Relaxed structures: Pbcn V2C(010) on Im-3m W(110)

3 cells of V2C(010) on 10 of W(110), with [10-1] along [3-31]; the film is strained by +3.2% and +1.2% in the plane and −1.7% along its normal. The learned potential PET-MAD placed the film on the substrate, for up to three pairs of terminations. DFT then relaxed up to 6 Å on each side of the interface, with the rest of the substrate held and the rest of the film rigid, and the same atoms of each slab alone.

The interface (30 C, 60 V and 60 W atoms), relaxed in r2SCAN+rVV10:
150
Lattice="-4.5594 5.1584 0 -9.1188 -5.1584 0 0 0 40.32" pbc="T T F"
W -8.206 -3.866 7.343
W -11.854 -1.287 7.343
W -9.118 -1.287 7.343
W -6.382 -1.287 7.343
W -3.647 -1.287 7.343
W -10.03 1.292 7.343
W -7.294 1.292 7.343
W -4.559 1.292 7.343
W -1.823 1.292 7.343
W -5.47 3.871 7.343
W -9.118 -5.157 9.494
W -10.03 -2.578 9.494
W -7.294 -2.578 9.494
W -4.558 -2.578 9.494
W -10.941 0.001 9.494
W -8.206 0.001 9.494
W -5.47 0.001 9.494
W -2.734 0.001 9.494
W -6.382 2.58 9.494
W -3.646 2.58 9.494
W -8.207 -3.869 11.722
W -11.854 -1.29 11.722
W -9.119 -1.29 11.722
W -6.383 -1.29 11.722
W -3.647 -1.29 11.722
W -10.031 1.29 11.722
W -7.295 1.29 11.722
W -4.559 1.29 11.722
W -1.824 1.29 11.722
W -5.471 3.869 11.722
W -9.114 -5.155 13.948
W -2.739 -0.003 13.948
W -10.026 -2.578 13.958
W -7.294 -2.576 13.962
W -10.94 0.001 13.957
W -8.206 0 13.96
W -5.473 -0.001 13.957
W -9.119 2.577 13.962
W -6.386 2.578 13.958
W -3.647 2.579 13.952
W -8.192 -3.879 16.201
W -11.857 -1.264 16.183
W -9.126 -1.285 16.187
W -6.38 -1.267 16.205
W -3.66 -1.279 16.2
W -10.032 1.268 16.205
W -7.285 1.286 16.188
W -4.555 1.265 16.182
W -1.813 1.273 16.16
W -5.479 3.886 16.161
W -3.646 2.579 18.262
W -9.128 -5.11 18.448
W -10.049 -2.611 18.354
W -7.243 -2.472 18.356
W -2.723 -0.047 18.446
W -9.168 2.473 18.357
W -6.36 2.613 18.355
W -8.205 0.002 18.497
W -10.99 -0.075 18.582
W -5.419 0.075 18.583
C -12.665 -0.078 20.302
C -3.732 0.082 20.304
C -8.197 -0.001 20.536
V -2.465 1.729 20.477
V -4.812 3.432 20.478
V -7.012 -3.542 20.57
V -9.34 -1.636 20.572
V -4.822 -1.613 20.572
V -7.055 1.635 20.573
V -9.366 -4.266 21.663
V -11.588 -0.914 21.741
V -2.469 -0.89 21.663
V -4.806 0.917 21.742
C -8.194 -2.61 21.847
V -7.005 -0.945 21.76
V -9.39 0.947 21.757
C -8.2 2.611 21.847
C -3.638 2.581 21.835
C -1.358 0.002 23.136
C -10.471 -0.013 23.209
C -5.923 0.016 23.21
V -7.088 -3.511 23.285
V -9.306 -1.677 23.288
V -4.745 -1.645 23.286
V -7.087 1.68 23.288
V -2.517 1.668 23.262
V -4.758 3.494 23.262
V -9.334 -4.27 24.568
C -10.473 -2.591 24.628
C -5.917 -2.577 24.63
V -11.626 -0.919 24.593
V -7.062 -0.908 24.595
V -2.501 -0.885 24.567
V -9.332 0.912 24.594
V -4.768 0.923 24.593
C -5.919 2.595 24.628
V -7.065 -3.469 26.05
C -12.757 0.002 26.001
C -8.197 0.002 26.001
C -3.638 0.002 26.001
V -7.065 1.689 26.05
V -2.506 1.689 26.05
V -9.328 -1.686 26.052
V -4.769 -1.686 26.052
V -4.769 3.472 26.052
V -9.326 -4.267 27.399
C -8.197 -2.577 27.447
V -11.623 -0.89 27.397
V -7.064 -0.889 27.397
V -2.505 -0.89 27.397
V -9.326 0.891 27.399
V -4.766 0.891 27.399
C -8.197 2.582 27.447
C -3.637 2.582 27.447
C -10.477 0 28.819
C -5.917 0 28.819
C -1.358 0 28.819
V -7.062 -3.486 28.859
V -9.333 -1.671 28.86
V -4.773 -1.671 28.86
V -7.062 1.673 28.859
V -2.502 1.673 28.859
V -4.773 3.487 28.86
V -9.308 -4.242 30.19
C -10.477 -2.579 30.22
C -5.918 -2.579 30.22
V -11.647 -0.916 30.188
V -7.088 -0.916 30.188
V -2.528 -0.916 30.188
V -9.309 0.916 30.19
V -4.749 0.916 30.19
C -5.918 2.579 30.22
C -12.756 -0.003 31.645
C -8.196 -0.003 31.645
C -3.637 -0.003 31.645
V -6.965 -3.516 31.706
V -9.427 -1.647 31.706
V -4.867 -1.647 31.706
V -6.965 1.642 31.706
V -2.405 1.642 31.706
V -4.867 3.511 31.706
V -9.349 -4.128 32.856
V -11.607 -1.032 32.861
V -7.047 -1.032 32.861
V -2.488 -1.032 32.861
V -9.349 1.031 32.856
V -4.79 1.031 32.856
C -8.194 -2.581 33.012
C -8.194 2.578 33.012
C -3.634 2.578 33.012

The strained slab of Pbcn V2C(010) alone (30 C and 60 V atoms), relaxed in r2SCAN+rVV10:
90
Lattice="-4.5594 5.1584 0 -9.1188 -5.1584 0 0 0 25.6" pbc="T T F"
C -12.749 0.004 6.587
C -8.189 0.004 6.587
C -3.63 0.004 6.587
V -7.038 -3.585 6.665
V -9.341 -1.565 6.665
V -4.779 -1.566 6.664
V -7.04 1.575 6.664
V -2.482 1.576 6.663
V -4.778 3.591 6.663
V -9.405 -4.209 7.828
V -11.534 -0.94 7.83
V -6.974 -0.94 7.829
V -2.414 -0.94 7.829
V -9.404 0.949 7.83
V -4.846 0.949 7.829
C -8.19 -2.575 7.875
C -8.189 2.584 7.876
C -3.63 2.584 7.877
V -7.067 -3.49 9.328
V -9.311 -1.659 9.329
V -4.752 -1.659 9.329
C -10.469 0.005 9.311
C -5.91 0.005 9.311
C -1.35 0.005 9.31
V -7.067 1.669 9.328
V -2.508 1.669 9.328
V -4.752 3.499 9.329
V -9.327 -4.238 10.67
C -10.469 -2.574 10.701
C -5.91 -2.574 10.701
V -11.612 -0.911 10.67
V -7.053 -0.911 10.669
V -2.493 -0.91 10.669
V -9.327 0.92 10.67
V -4.768 0.92 10.67
C -5.91 2.584 10.701
V -7.058 -3.466 12.126
V -9.321 -1.683 12.129
V -4.762 -1.683 12.129
C -12.749 0.005 12.077
C -8.19 0.005 12.077
C -3.631 0.005 12.077
V -7.058 1.692 12.126
V -2.498 1.692 12.126
V -4.762 3.475 12.129
V -9.319 -4.264 13.476
C -8.189 -2.574 13.524
V -11.616 -0.886 13.473
V -7.057 -0.886 13.473
V -2.497 -0.886 13.473
V -9.319 0.894 13.476
V -4.759 0.894 13.476
C -8.189 2.585 13.524
C -3.63 2.585 13.524
V -7.054 -3.482 14.936
V -9.325 -1.668 14.937
V -4.766 -1.668 14.937
C -10.47 0.003 14.895
C -5.91 0.003 14.895
C -1.351 0.003 14.895
V -7.054 1.676 14.936
V -2.495 1.676 14.936
V -4.766 3.49 14.937
V -9.301 -4.239 16.267
C -10.47 -2.576 16.297
C -5.91 -2.576 16.297
V -11.64 -0.913 16.265
V -7.081 -0.913 16.265
V -2.521 -0.913 16.265
V -9.301 0.919 16.267
V -4.742 0.919 16.267
C -5.91 2.582 16.297
C -12.748 0.001 17.722
C -8.189 0.001 17.722
C -3.63 0.001 17.722
V -6.958 -3.513 17.783
V -9.42 -1.644 17.783
V -4.86 -1.644 17.783
V -6.958 1.645 17.783
V -2.398 1.645 17.783
V -4.86 3.515 17.783
V -9.342 -4.125 18.933
V -11.599 -1.029 18.937
V -7.04 -1.029 18.937
V -2.481 -1.029 18.937
V -9.342 1.034 18.933
V -4.783 1.034 18.933
C -8.187 -2.578 19.088
C -8.187 2.581 19.088
C -3.627 2.581 19.088

The interface (30 C, 60 V and 60 W atoms), relaxed in r2SCAN+rVV10:
150
Lattice="-4.5594 5.1584 0 -9.1188 -5.1584 0 0 0 40.32" pbc="T T F"
W -8.206 -3.866 7.309
W -11.854 -1.287 7.309
W -9.118 -1.287 7.309
W -6.382 -1.287 7.309
W -3.647 -1.287 7.309
W -10.03 1.292 7.309
W -7.294 1.292 7.309
W -4.559 1.292 7.309
W -1.823 1.292 7.309
W -5.47 3.871 7.309
W -9.118 -5.157 9.46
W -10.03 -2.578 9.46
W -7.294 -2.578 9.46
W -4.558 -2.578 9.46
W -10.941 0.001 9.46
W -8.206 0.001 9.46
W -5.47 0.001 9.46
W -2.734 0.001 9.46
W -6.382 2.58 9.46
W -3.646 2.58 9.46
W -8.207 -3.869 11.688
W -11.854 -1.29 11.688
W -9.119 -1.29 11.688
W -6.383 -1.29 11.688
W -3.647 -1.29 11.688
W -10.031 1.29 11.688
W -7.295 1.29 11.688
W -4.559 1.29 11.688
W -1.824 1.29 11.688
W -5.471 3.869 11.688
W -9.118 -5.152 13.915
W -10.027 -2.576 13.92
W -7.288 -2.577 13.926
W -10.932 -0.003 13.912
W -8.2 0.009 13.916
W -5.463 0.002 13.924
W -2.733 0.001 13.92
W -9.108 2.577 13.928
W -6.379 2.584 13.929
W -3.644 2.582 13.929
W -8.174 -3.873 16.123
W -11.86 -1.264 16.14
W -9.109 -1.253 16.147
W -6.371 -1.282 16.141
W -1.815 1.276 16.148
W -3.65 -1.267 16.171
W -10.01 1.27 16.173
W -7.269 1.274 16.164
W -4.545 1.281 16.165
W -5.465 3.897 16.16
W -10 -2.538 18.236
W -7.275 -2.569 18.306
W -9.1 2.539 18.319
W -3.643 2.557 18.32
W -6.356 2.652 18.308
W -9.089 -5.058 18.436
W -10.943 -0.036 18.544
W -8.158 0.009 18.483
W -5.471 -0.033 18.466
W -2.697 0.028 18.532
C -0.819 -0.017 20.31
C -9.708 0.192 20.256
V -1.708 1.795 20.428
V -6.124 -3.18 20.535
V -8.86 -1.673 20.471
V -4.07 -1.528 20.484
C -5.11 0.129 20.462
V -6.219 1.754 20.584
V -4.244 3.471 20.574
V -8.614 -4.177 21.716
C -7.522 -2.474 21.775
V -10.892 -0.779 21.76
V -6.396 -0.782 21.77
V -1.793 -0.799 21.826
V -8.624 0.996 21.755
V -4.037 1.007 21.844
C -7.49 2.682 21.832
C -2.889 2.692 21.81
V -6.364 -3.375 23.184
V -8.637 -1.556 23.167
V -4.104 -1.562 23.176
C -12.045 0.113 23.165
C -7.498 0.106 23.198
C -2.914 0.103 23.236
V -6.322 1.762 23.201
V -1.736 1.766 23.16
V -4.064 3.609 23.195
V -8.606 -4.144 24.623
C -9.758 -2.467 24.584
C -5.211 -2.476 24.586
V -10.917 -0.794 24.621
V -6.361 -0.798 24.636
V -1.798 -0.801 24.646
V -8.61 1.012 24.626
C -5.195 2.687 24.59
V -4.037 1.013 24.653
V -6.332 -3.365 25.969
V -8.631 -1.579 25.969
V -4.071 -1.579 25.969
C -9.759 0.107 26.017
C -5.2 0.107 26.017
C -0.641 0.107 26.017
V -6.332 1.794 25.969
V -1.773 1.794 25.969
V -4.071 3.579 25.969
V -8.611 -4.161 27.442
C -7.48 -2.473 27.39
V -10.907 -0.785 27.439
V -6.348 -0.785 27.439
V -1.789 -0.785 27.439
V -8.611 0.998 27.442
V -4.052 0.998 27.442
C -7.48 2.686 27.39
C -2.921 2.686 27.39
V -6.341 -3.375 28.769
V -8.619 -1.573 28.767
V -4.059 -1.573 28.767
C -12.039 0.104 28.834
C -7.48 0.104 28.834
C -2.92 0.104 28.834
V -6.341 1.784 28.769
V -1.782 1.784 28.769
V -4.059 3.585 28.767
V -8.626 -4.149 30.237
C -9.761 -2.476 30.172
C -5.202 -2.476 30.172
V -10.898 -0.8 30.241
V -6.338 -0.799 30.241
V -1.779 -0.8 30.241
V -8.626 1.009 30.237
V -4.067 1.009 30.237
C -5.202 2.683 30.172
V -6.318 -3.36 31.613
V -8.639 -1.597 31.609
V -4.08 -1.597 31.609
V -6.318 1.799 31.613
V -1.758 1.799 31.613
V -4.08 3.562 31.609
C -9.757 0.101 31.679
C -5.197 0.101 31.679
C -0.638 0.101 31.679
V -8.403 -4.149 32.836
V -11.102 -0.812 32.841
V -6.543 -0.812 32.841
V -1.983 -0.812 32.841
V -8.403 1.009 32.836
V -3.843 1.009 32.836
C -7.478 -2.477 33.028
C -7.478 2.681 33.028
C -2.919 2.681 33.028

The strained slab of Pbcn V2C(010) alone (30 C and 60 V atoms), relaxed in r2SCAN+rVV10:
90
Lattice="-4.5594 5.1584 0 -9.1188 -5.1584 0 0 0 25.92" pbc="T T F"
C -9.718 0.122 6.691
C -5.159 0.122 6.691
C -0.599 0.122 6.691
V -6.133 -3.424 6.84
V -8.743 -1.492 6.84
V -4.184 -1.492 6.84
V -6.134 1.735 6.84
V -1.574 1.735 6.84
V -4.184 3.667 6.84
C -7.438 -2.458 7.989
C -7.438 2.701 7.989
C -2.879 2.701 7.989
V -8.558 -4.136 8.075
V -10.877 -0.779 8.075
V -6.318 -0.779 8.075
V -1.758 -0.779 8.075
V -8.558 1.022 8.075
V -3.999 1.022 8.075
V -6.289 -3.346 9.419
V -8.588 -1.569 9.419
V -4.028 -1.569 9.419
V -6.289 1.812 9.419
V -1.729 1.812 9.419
V -4.028 3.589 9.419
C -11.998 0.122 9.488
C -7.438 0.122 9.488
C -2.879 0.122 9.488
C -9.718 -2.458 10.845
C -5.159 -2.458 10.845
C -5.159 2.701 10.845
V -8.569 -4.131 10.89
V -10.867 -0.784 10.89
V -6.308 -0.784 10.89
V -1.748 -0.784 10.89
V -8.569 1.027 10.89
V -4.009 1.027 10.89
V -6.29 -3.35 12.226
V -8.588 -1.565 12.226
V -4.029 -1.565 12.226
V -6.29 1.808 12.226
V -1.73 1.808 12.226
V -4.029 3.594 12.226
C -9.717 0.121 12.274
C -5.157 0.121 12.274
C -0.598 0.121 12.274
C -7.438 -2.458 13.647
C -7.438 2.7 13.647
C -2.878 2.7 13.647
V -8.569 -4.146 13.699
V -10.865 -0.771 13.696
V -6.305 -0.771 13.696
V -1.746 -0.771 13.696
V -8.569 1.012 13.699
V -4.009 1.012 13.699
V -6.299 -3.36 15.026
V -8.576 -1.559 15.024
V -4.017 -1.559 15.024
V -6.299 1.798 15.026
V -1.739 1.798 15.026
V -4.017 3.6 15.024
C -11.996 0.119 15.091
C -7.437 0.119 15.091
C -2.878 0.119 15.091
C -9.719 -2.461 16.429
C -5.159 -2.461 16.429
C -5.16 2.697 16.429
V -8.583 -4.135 16.494
V -10.855 -0.785 16.498
V -6.296 -0.785 16.498
V -1.736 -0.785 16.498
V -8.583 1.023 16.494
V -4.024 1.023 16.494
V -6.275 -3.345 17.87
V -8.597 -1.582 17.866
V -4.037 -1.582 17.866
C -9.714 0.116 17.936
C -5.155 0.116 17.936
C -0.595 0.116 17.936
V -6.275 1.813 17.87
V -1.716 1.813 17.87
V -4.037 3.576 17.866
V -8.36 -4.135 19.093
V -11.059 -0.798 19.098
V -6.5 -0.798 19.098
V -1.941 -0.798 19.098
V -8.36 1.023 19.093
V -3.801 1.023 19.093
C -7.436 -2.463 19.285
C -7.436 2.695 19.285
C -2.876 2.695 19.285
